Relaxed structures from a DFT study of RhCl adsorbed on Rh(211) precovered with 5.6 CO per nm²

They can include metastable forms and reference structures, such as a clean host or a free molecule. Learned potentials proposed many of the starting structures, and made any amorphous part.

A slab (C6ClO6Rh73), relaxed in rev-vdW-DF2 with the first 36 atoms held:
86
Lattice="10.4379 0 0 -2.0876 10.227 0 0 0 25" pbc="T T F"
Rh 9.394 0.852 6
Rh 7.307 2.557 6
Rh 5.219 4.261 6
Rh 3.131 5.966 6
Rh 1.044 7.67 6
Rh -1.044 9.375 6
Rh 3.479 0 6.778
Rh 1.392 1.704 6.778
Rh -0.696 3.409 6.778
Rh 7.654 5.114 6.778
Rh 5.567 6.818 6.778
Rh 3.479 8.523 6.778
Rh 5.915 0.852 7.556
Rh 3.827 2.557 7.556
Rh 1.74 4.261 7.556
Rh -0.348 5.966 7.556
Rh 8.002 7.67 7.556
Rh 5.915 9.375 7.556
Rh 0 0 8.334
Rh 8.35 1.704 8.334
Rh 6.263 3.409 8.334
Rh 4.175 5.114 8.334
Rh 2.088 6.818 8.334
Rh 0 8.523 8.334
Rh 2.436 0.852 9.112
Rh 0.348 2.557 9.112
Rh 8.698 4.261 9.112
Rh 6.611 5.966 9.112
Rh 4.523 7.67 9.112
Rh 2.436 9.375 9.112
Rh 6.959 0 9.89
Rh 4.871 1.704 9.89
Rh 2.783 3.409 9.89
Rh 0.696 5.114 9.89
Rh -1.392 6.818 9.89
Rh 6.959 8.523 9.89
Rh 9.386 0.843 10.641
Rh 3.116 5.951 10.649
Rh 1.031 7.663 10.629
Rh -1.056 9.365 10.641
Rh 7.298 2.552 10.651
Rh 5.208 4.252 10.657
Rh 1.377 1.69 11.42
Rh 9.72 3.397 11.411
Rh 7.632 5.104 11.424
Rh 5.545 6.812 11.437
Rh 3.476 8.509 11.405
Rh 1.379 10.205 11.413
Rh 5.913 0.856 12.215
Rh 3.841 2.549 12.193
Rh 1.742 4.256 12.188
Rh -0.354 5.965 12.165
Rh 8.001 7.668 12.204
Rh 5.907 9.364 12.2
Rh 2.101 6.816 12.948
Rh 0.004 -0.001 12.998
Rh 8.365 1.689 12.983
Rh 4.147 5.116 12.979
Rh -0.018 8.541 13.029
Rh 6.24 3.38 13.104
Rh 2.415 0.814 13.698
Rh 2.398 9.355 13.7
Rh 0.306 2.529 13.755
Rh 8.706 4.265 13.758
Rh 6.571 5.972 13.772
Rh 4.501 7.641 13.798
Rh 6.982 0.018 14.536
Rh 2.775 3.347 14.51
Rh 0.659 5.114 14.486
Rh -1.357 6.857 14.513
Rh 4.808 1.655 14.597
Rh 6.985 8.568 14.575
C 6.942 4.244 14.86
Rh 1.134 7.543 15.181
C 1.017 3.41 15.6
C 6.49 10.121 15.794
Cl 3.362 7.363 15.922
O 6.806 4.034 16.021
C 8.188 7.815 16.032
C 5.837 0.719 16.064
C 3.934 2.853 16.056
O 9.004 0.455 16.723
O 0.665 3.111 16.689
O 5.779 0.558 17.219
O 4.062 3.081 17.191
O 8.304 7.852 17.196

A slab (C6ClO6Rh73), relaxed in rev-vdW-DF2 with the first 36 atoms held:
86
Lattice="10.4379 0 0 -2.0876 10.227 0 0 0 25" pbc="T T F"
Rh 9.394 0.852 6
Rh 7.307 2.557 6
Rh 5.219 4.261 6
Rh 3.131 5.966 6
Rh 1.044 7.67 6
Rh -1.044 9.375 6
Rh 3.479 0 6.778
Rh 1.392 1.704 6.778
Rh -0.696 3.409 6.778
Rh 7.654 5.114 6.778
Rh 5.567 6.818 6.778
Rh 3.479 8.523 6.778
Rh 5.915 0.852 7.556
Rh 3.827 2.557 7.556
Rh 1.74 4.261 7.556
Rh -0.348 5.966 7.556
Rh 8.002 7.67 7.556
Rh 5.915 9.375 7.556
Rh 0 0 8.334
Rh 8.35 1.704 8.334
Rh 6.263 3.409 8.334
Rh 4.175 5.114 8.334
Rh 2.088 6.818 8.334
Rh 0 8.523 8.334
Rh 2.436 0.852 9.112
Rh 0.348 2.557 9.112
Rh 8.698 4.261 9.112
Rh 6.611 5.966 9.112
Rh 4.523 7.67 9.112
Rh 2.436 9.375 9.112
Rh 6.959 0 9.89
Rh 4.871 1.704 9.89
Rh 2.783 3.409 9.89
Rh 0.696 5.114 9.89
Rh -1.392 6.818 9.89
Rh 6.959 8.523 9.89
Rh 9.385 0.84 10.643
Rh 7.299 2.552 10.637
Rh 5.203 4.251 10.643
Rh 3.115 5.95 10.65
Rh 1.027 7.659 10.643
Rh -1.062 9.357 10.643
Rh 1.376 1.688 11.416
Rh 9.728 3.397 11.413
Rh 7.638 5.109 11.418
Rh 5.543 6.815 11.446
Rh 3.478 8.515 11.404
Rh 1.385 10.214 11.411
Rh 5.918 0.854 12.211
Rh 3.829 2.557 12.192
Rh 1.737 4.257 12.204
Rh -0.351 5.964 12.189
Rh 8.005 7.666 12.213
Rh 5.911 9.366 12.206
Rh 8.35 1.706 12.992
Rh 6.266 3.412 12.996
Rh 4.169 5.112 12.989
Rh 2.088 6.812 12.955
Rh -0.006 8.546 13.027
Rh -2.075 10.219 12.999
Rh 2.417 0.856 13.711
Rh 0.324 2.513 13.682
Rh 8.658 4.224 13.743
Rh 6.569 5.942 13.692
Rh 2.393 9.36 13.698
Rh 4.501 7.644 13.797
Rh 6.988 0.024 14.539
Rh 4.868 1.719 14.543
Rh 2.792 3.414 14.555
Rh 0.674 5.054 14.574
Rh 9.037 6.811 14.564
Rh 6.996 8.555 14.573
Rh 1.14 7.598 15.185
C 9.336 5.067 15.654
C 4.412 3.272 15.77
C 6.52 10.139 15.759
Cl 3.368 7.426 15.92
C 5.882 0.819 16.047
C 1.714 4.224 16.088
C 8.206 7.841 16.073
O 9.067 0.506 16.654
O 4.873 3.839 16.681
O 8.963 4.643 16.691
O 5.819 0.733 17.21
O 8.314 7.97 17.229
O 1.706 4.182 17.254

A slab (C6ClO6Rh73), relaxed in rev-vdW-DF2 with the first 36 atoms held:
86
Lattice="10.4379 0 0 -2.0876 10.227 0 0 0 25" pbc="T T F"
Rh 9.394 0.852 6
Rh 7.307 2.557 6
Rh 5.219 4.261 6
Rh 3.131 5.966 6
Rh 1.044 7.67 6
Rh -1.044 9.375 6
Rh 3.479 0 6.778
Rh 1.392 1.704 6.778
Rh -0.696 3.409 6.778
Rh 7.654 5.114 6.778
Rh 5.567 6.818 6.778
Rh 3.479 8.523 6.778
Rh 5.915 0.852 7.556
Rh 3.827 2.557 7.556
Rh 1.74 4.261 7.556
Rh -0.348 5.966 7.556
Rh 8.002 7.67 7.556
Rh 5.915 9.375 7.556
Rh 0 0 8.334
Rh 8.35 1.704 8.334
Rh 6.263 3.409 8.334
Rh 4.175 5.114 8.334
Rh 2.088 6.818 8.334
Rh 0 8.523 8.334
Rh 2.436 0.852 9.112
Rh 0.348 2.557 9.112
Rh 8.698 4.261 9.112
Rh 6.611 5.966 9.112
Rh 4.523 7.67 9.112
Rh 2.436 9.375 9.112
Rh 6.959 0 9.89
Rh 4.871 1.704 9.89
Rh 2.783 3.409 9.89
Rh 0.696 5.114 9.89
Rh -1.392 6.818 9.89
Rh 6.959 8.523 9.89
Rh 9.384 0.842 10.641
Rh 7.298 2.553 10.637
Rh 1.028 7.658 10.641
Rh -1.059 9.36 10.642
Rh 5.204 4.253 10.651
Rh 3.115 5.948 10.652
Rh 1.38 1.688 11.42
Rh 9.726 3.398 11.411
Rh 7.639 5.113 11.416
Rh 5.547 6.819 11.447
Rh 3.482 8.511 11.397
Rh 1.384 10.218 11.413
Rh 5.914 0.848 12.198
Rh 3.833 2.564 12.208
Rh 1.737 4.255 12.196
Rh -0.351 5.963 12.191
Rh 8.007 7.667 12.214
Rh 5.912 9.373 12.209
Rh 8.355 1.712 12.991
Rh 6.262 3.411 13.002
Rh 4.168 5.107 13
Rh 2.097 6.818 12.958
Rh -0.009 8.537 13.02
Rh -2.081 10.218 12.991
Rh 0.31 2.527 13.674
Rh 8.658 4.228 13.744
Rh 6.569 5.939 13.695
Rh 2.407 9.345 13.677
Rh 2.4 0.824 13.756
Rh 4.509 7.652 13.794
Rh 4.878 1.655 14.511
Rh 2.718 3.388 14.544
Rh 7.018 0.069 14.56
Rh 0.685 5.07 14.577
Rh 9.035 6.809 14.571
Rh 6.994 8.549 14.566
Rh 1.123 7.614 15.184
C 3.204 1.763 15.698
C 9.364 5.072 15.664
C 6.59 10.172 15.722
Cl 3.359 7.572 15.921
C 6.138 1.269 16.012
C 1.87 4.371 16.088
C 8.168 7.802 16.083
O 9.195 0.544 16.581
O 2.86 1.295 16.726
O 9.002 4.638 16.701
O 6.322 1.53 17.133
O 1.964 4.489 17.245
O 8.233 7.904 17.244

A slab (C6ClO6Rh73), relaxed in rev-vdW-DF2 with the first 36 atoms held:
86
Lattice="10.4379 0 0 -2.0876 10.227 0 0 0 25" pbc="T T F"
Rh 9.394 0.852 6
Rh 7.307 2.557 6
Rh 5.219 4.261 6
Rh 3.131 5.966 6
Rh 1.044 7.67 6
Rh -1.044 9.375 6
Rh 3.479 0 6.778
Rh 1.392 1.704 6.778
Rh -0.696 3.409 6.778
Rh 7.654 5.114 6.778
Rh 5.567 6.818 6.778
Rh 3.479 8.523 6.778
Rh 5.915 0.852 7.556
Rh 3.827 2.557 7.556
Rh 1.74 4.261 7.556
Rh -0.348 5.966 7.556
Rh 8.002 7.67 7.556
Rh 5.915 9.375 7.556
Rh 0 0 8.334
Rh 8.35 1.704 8.334
Rh 6.263 3.409 8.334
Rh 4.175 5.114 8.334
Rh 2.088 6.818 8.334
Rh 0 8.523 8.334
Rh 2.436 0.852 9.112
Rh 0.348 2.557 9.112
Rh 8.698 4.261 9.112
Rh 6.611 5.966 9.112
Rh 4.523 7.67 9.112
Rh 2.436 9.375 9.112
Rh 6.959 0 9.89
Rh 4.871 1.704 9.89
Rh 2.783 3.409 9.89
Rh 0.696 5.114 9.89
Rh -1.392 6.818 9.89
Rh 6.959 8.523 9.89
Rh 3.122 5.956 10.625
Rh 1.031 7.656 10.649
Rh -1.056 9.36 10.643
Rh 9.388 0.848 10.655
Rh 7.299 2.543 10.651
Rh 5.203 4.241 10.651
Rh 1.374 1.69 11.406
Rh 9.733 3.394 11.421
Rh 7.645 5.103 11.412
Rh 5.556 6.8 11.408
Rh 3.466 8.51 11.409
Rh 1.388 10.22 11.419
Rh 5.937 0.848 12.202
Rh 3.814 2.565 12.218
Rh 1.733 4.26 12.2
Rh -0.334 5.958 12.218
Rh 7.993 7.685 12.194
Rh 5.918 9.382 12.197
Rh 6.253 3.416 12.978
Rh 4.188 5.11 12.992
Rh 2.083 6.83 12.99
Rh -0.004 8.539 12.99
Rh -2.068 10.205 13.003
Rh 8.325 1.682 13.11
Rh 2.415 0.851 13.699
Rh 6.586 5.925 13.71
Rh 4.491 7.629 13.719
Rh 2.394 9.33 13.712
Rh 0.361 2.527 13.759
Rh 8.678 4.274 13.756
Rh 4.871 1.662 14.516
Rh 9.018 6.836 14.515
Rh 2.862 3.386 14.56
Rh 0.681 5.22 14.559
Rh 6.898 8.496 14.559
Rh 4.829 10.127 14.571
C 9.04 2.546 14.863
Rh 3.184 6.018 15.17
C 4.568 3.118 15.779
C 0.083 6.824 15.767
C 5.544 0.418 15.966
O 8.873 2.382 16.028
C 7.657 7.236 15.953
C 6.111 9.593 16.06
Cl 1.841 4.382 16.513
O 4.984 3.69 16.71
O 0.561 7.354 16.695
O 7.423 6.879 17.043
O 5.25 0.136 17.063
O 6.281 9.803 17.194
